Relaxed point defects in ZnInSbTe (R3m)

Each is one defect in a periodic cell, named by the atoms that it adds and removes. Nearby atoms may have rearranged, and its site needn't be the most stable one. Unless it was free, the lattice is the bulk crystal's, which may come from another functional.

Te in place of one Sb atom (In24Sb23Te25Zn24, charge +1), relaxed in r2SCAN+rVV10:
96
Lattice="13.4355 7.757 0 13.4355 -7.757 0 -4.4785 5.1713 -14.5471" pbc="T T T"
Sb 2.229 1.308 -11.955
Sb 6.689 1.294 -11.967
Sb 11.236 1.286 -11.963
Sb 15.695 1.307 -11.957
Sb 0.017 5.205 -11.963
Sb 4.484 5.183 -11.952
Sb 8.964 5.154 -11.958
Sb 13.444 5.172 -11.954
Sb 17.915 5.209 -11.965
Sb 6.751 9.034 -11.965
Sb 11.182 9.026 -11.967
Te 8.966 -2.583 -11.924
In 2.253 3.887 -10.955
In 6.724 3.885 -10.954
In 11.212 3.878 -10.955
In 15.692 3.887 -10.956
In 4.495 7.769 -10.958
In 13.447 7.756 -10.957
In 4.458 0.024 -10.936
In 13.478 0.019 -10.933
In 8.962 0.12 -10.938
In -2.13 3.82 -10.937
In 20.068 3.829 -10.936
In 8.97 7.723 -10.938
Te 11.179 -3.881 -8.114
Te 4.465 0 -8.108
Te 8.95 -0.022 -8.116
Te 13.44 0.001 -8.105
Te 17.918 -0.005 -8.121
Te 2.23 3.876 -8.118
Te 6.708 3.864 -8.117
Te 11.193 3.863 -8.117
Te 15.677 3.879 -8.117
Te 20.165 3.879 -8.113
Te 8.954 7.736 -8.11
Te 13.425 7.753 -8.121
Zn 6.696 -1.292 -7.275
Zn 11.2 -1.295 -7.279
Zn 15.677 -1.3 -7.28
Zn -0.008 2.577 -7.281
Zn 4.462 2.583 -7.274
Zn 8.947 2.573 -7.283
Zn 13.435 2.585 -7.275
Zn 17.909 2.576 -7.285
Zn 22.387 2.555 -7.27
Zn 6.707 6.446 -7.279
Zn 11.194 6.445 -7.28
Zn 15.659 6.459 -7.279
Sb 13.436 -5.161 -4.67
Sb 6.72 -1.287 -4.669
Sb 11.198 -1.29 -4.672
Sb 15.684 -1.288 -4.672
Sb 20.154 -1.29 -4.671
Sb 4.477 2.591 -4.663
Sb 8.958 2.584 -4.674
Sb 13.441 2.595 -4.664
Sb 17.922 2.593 -4.676
Sb 22.398 2.589 -4.66
Sb 11.199 6.464 -4.67
Sb 15.678 6.47 -4.669
In 8.963 -2.578 -3.702
In 13.448 -2.576 -3.704
In 17.922 -2.581 -3.696
In 2.241 1.296 -3.702
In 6.723 1.3 -3.7
In 11.205 1.297 -3.704
In 15.686 1.297 -3.707
In 20.158 1.294 -3.701
In 24.646 1.291 -3.701
In 8.962 5.173 -3.708
In 13.445 5.182 -3.7
In 17.921 5.175 -3.704
Te 8.946 -2.588 -0.858
Te 13.431 -2.591 -0.858
Te 17.914 -2.596 -0.851
Te 6.712 1.286 -0.854
Te 11.194 1.285 -0.855
Te 15.672 1.281 -0.861
Te 20.148 1.289 -0.854
Te 8.952 5.163 -0.86
Te 17.911 5.161 -0.858
Te 2.237 1.289 -0.843
Te 24.628 1.289 -0.84
Te 13.434 5.166 -0.838
Zn 13.432 7.753 -0.094
Zn 11.185 -3.873 -0.032
Zn 15.668 -3.877 -0.027
Zn 4.477 -0.017 -0.028
Zn 8.949 -0.006 -0.019
Zn 13.43 -0.012 -0.023
Zn 17.909 -0.012 -0.02
Zn 22.378 -0.013 -0.031
Zn 6.714 3.868 -0.021
Zn 11.183 3.865 -0.032
Zn 15.677 3.859 -0.032
Zn 20.144 3.871 -0.02

Sb in place of one Te atom (In24Sb25Te23Zn24, charge -1), relaxed in r2SCAN+rVV10:
96
Lattice="13.4355 7.757 0 13.4355 -7.757 0 -4.4785 5.1713 -14.5471" pbc="T T T"
Sb 2.221 1.288 -11.964
Sb 6.738 1.288 -11.956
Sb 4.48 5.199 -11.956
Sb 8.965 -2.577 -11.946
Sb 11.2 1.293 -11.944
Sb 15.687 1.301 -11.947
Sb 0.012 5.17 -11.943
Sb 8.947 5.168 -11.947
Sb 13.431 5.177 -11.941
Sb 17.915 5.189 -11.942
Sb 11.202 9.046 -11.943
Sb 6.717 9.057 -11.948
In 4.483 0.031 -10.981
In 13.451 0.003 -10.974
In -2.227 3.879 -10.972
In 2.267 3.871 -10.975
In 6.704 3.872 -10.975
In 11.195 3.881 -10.969
In 15.682 3.888 -10.969
In 20.16 3.888 -10.974
In 8.96 7.755 -10.974
In 8.964 0.006 -10.949
In 4.489 7.762 -10.947
In 13.448 7.761 -10.946
Te 11.198 -3.889 -8.126
Te 4.473 0 -8.132
Te 8.965 -0.009 -8.108
Te 13.444 -0.001 -8.129
Te 17.915 0.007 -8.103
Te 2.238 3.874 -8.122
Te 6.717 3.873 -8.123
Te 11.192 3.872 -8.12
Te 15.675 3.874 -8.12
Te 20.153 3.876 -8.127
Te 8.952 7.743 -8.129
Te 13.429 7.747 -8.101
Zn 6.708 -1.292 -7.282
Zn 11.208 -1.302 -7.276
Zn 15.675 -1.3 -7.276
Zn 0.001 2.58 -7.266
Zn 4.477 2.579 -7.28
Zn 8.95 2.58 -7.267
Zn 13.434 2.581 -7.275
Zn 17.915 2.59 -7.259
Zn 22.389 2.572 -7.281
Zn 6.714 6.456 -7.273
Zn 11.187 6.457 -7.269
Zn 15.681 6.46 -7.273
Sb 13.428 -5.162 -4.657
Sb 6.752 -1.309 -4.685
Sb 11.17 -1.309 -4.679
Sb 15.67 -1.292 -4.667
Sb 20.158 -1.283 -4.664
Sb 4.487 2.584 -4.671
Sb 8.96 2.579 -4.657
Sb 13.432 2.584 -4.667
Sb 17.926 2.599 -4.652
Sb 22.391 2.628 -4.684
Sb 11.196 6.475 -4.663
Sb 15.689 6.464 -4.665
In 13.422 -2.568 -3.681
In 17.92 -2.585 -3.694
In 2.241 1.3 -3.696
In 6.722 1.269 -3.685
In 11.205 1.269 -3.683
In 15.687 1.299 -3.695
In 20.183 1.307 -3.68
In 24.611 1.31 -3.683
In 8.964 5.168 -3.69
In 13.444 5.176 -3.695
In 17.946 5.192 -3.674
In 8.964 -2.58 -3.563
Sb 8.951 -2.593 -0.809
Te 13.436 -2.597 -0.837
Te 17.912 -2.597 -0.846
Te 2.237 1.288 -0.847
Te 6.716 1.295 -0.839
Te 11.188 1.293 -0.84
Te 15.67 1.284 -0.847
Te 20.135 1.285 -0.838
Te 24.633 1.288 -0.839
Te 8.957 5.169 -0.843
Te 13.433 5.168 -0.847
Te 17.902 5.16 -0.834
Zn 15.666 -3.88 -0.013
Zn 6.792 -3.838 -0.049
Zn 11.112 -3.834 -0.036
Zn 8.944 -0.102 -0.038
Zn 4.482 -0.01 -0.013
Zn 13.421 -0.009 -0.017
Zn 17.912 -0.013 -0.011
Zn 22.382 0.008 -0.012
Zn 6.716 3.868 -0.015
Zn 11.196 3.864 -0.017
Zn 15.67 3.874 -0.012
Zn 13.422 7.755 -0.015

Zn in place of one In atom (In23Sb24Te24Zn25, charge -1), relaxed in r2SCAN+rVV10:
96
Lattice="13.4355 7.757 0 13.4355 -7.757 0 -4.4785 5.1713 -14.5471" pbc="T T T"
Sb 2.251 1.294 -11.955
Sb 6.718 1.294 -11.953
Sb 4.478 5.168 -11.957
Sb 8.957 -2.579 -11.946
Sb 11.198 1.296 -11.941
Sb 15.67 1.291 -11.941
Sb 0 5.172 -11.948
Sb 8.957 5.181 -11.936
Sb 13.439 5.176 -11.949
Sb 17.919 5.176 -11.946
Sb 6.721 9.054 -11.945
Sb 11.197 9.059 -11.942
In 4.489 0.004 -10.95
In 8.958 0.007 -10.952
In -2.235 3.888 -10.95
In 2.246 3.877 -10.965
In 6.72 3.877 -10.965
In 11.204 3.884 -10.962
In 15.684 3.881 -10.966
In 20.159 3.882 -10.954
In 4.485 7.752 -10.97
In 13.448 7.766 -10.968
In 13.436 -0.004 -10.948
In 8.965 7.767 -10.947
Te 11.191 -3.878 -8.112
Te 4.485 -0.015 -8.104
Te 8.955 -0.006 -8.113
Te 13.428 -0.011 -8.101
Te 17.912 -0.012 -8.122
Te 2.238 3.87 -8.119
Te 6.718 3.869 -8.12
Te 11.197 3.877 -8.116
Te 15.673 3.871 -8.12
Te 20.151 3.872 -8.115
Te 8.954 7.763 -8.102
Te 13.436 7.757 -8.121
Zn 15.67 -1.301 -7.266
Zn -0.011 2.591 -7.264
Zn 4.476 2.572 -7.274
Zn 8.957 2.572 -7.263
Zn 13.434 2.577 -7.268
Zn 17.915 2.576 -7.271
Zn 6.718 6.454 -7.27
Zn 11.192 6.464 -7.27
Zn 15.672 6.46 -7.27
Zn 6.721 -1.303 -7.2
Zn 11.189 -1.297 -7.2
Zn 22.388 2.587 -7.202
Sb 13.422 -5.16 -4.656
Sb 15.663 -1.301 -4.657
Sb 20.16 -1.27 -4.661
Sb 4.497 2.579 -4.665
Sb 8.958 2.574 -4.655
Sb 13.424 2.583 -4.659
Sb 17.925 2.593 -4.662
Sb 11.201 6.483 -4.66
Sb 15.699 6.462 -4.66
Sb 6.888 -1.388 -4.605
Sb 11.045 -1.374 -4.604
Sb 22.393 2.779 -4.606
In 17.926 -2.584 -3.699
In 13.378 -2.549 -3.716
In 6.726 1.218 -3.725
In 11.201 1.23 -3.717
In 2.238 1.304 -3.706
In 15.685 1.298 -3.704
In 20.221 1.337 -3.724
In 24.572 1.333 -3.724
In 8.965 5.165 -3.705
In 13.449 5.179 -3.695
In 17.989 5.204 -3.721
Zn 8.979 -2.577 -3.605
Te 8.954 -2.59 -0.94
Te 13.426 -2.584 -0.85
Te 2.236 1.293 -0.852
Te 6.715 1.283 -0.86
Te 11.187 1.288 -0.854
Te 20.152 1.29 -0.861
Te 24.625 1.294 -0.858
Te 8.949 5.166 -0.85
Te 17.916 5.16 -0.855
Te 17.914 -2.595 -0.847
Te 15.673 1.288 -0.849
Te 13.431 5.174 -0.845
Zn 13.419 -7.744 -0.013
Zn 6.755 -3.867 -0.029
Zn 11.154 -3.861 -0.023
Zn 15.66 -3.873 -0.01
Zn 8.944 -0.052 -0.026
Zn 4.479 -0.012 -0.017
Zn 13.423 0.002 -0.006
Zn 17.924 -0.005 -0.017
Zn 22.388 0.002 -0.015
Zn 6.712 3.854 -0.01
Zn 11.191 3.866 -0.013
Zn 15.676 3.88 -0.01
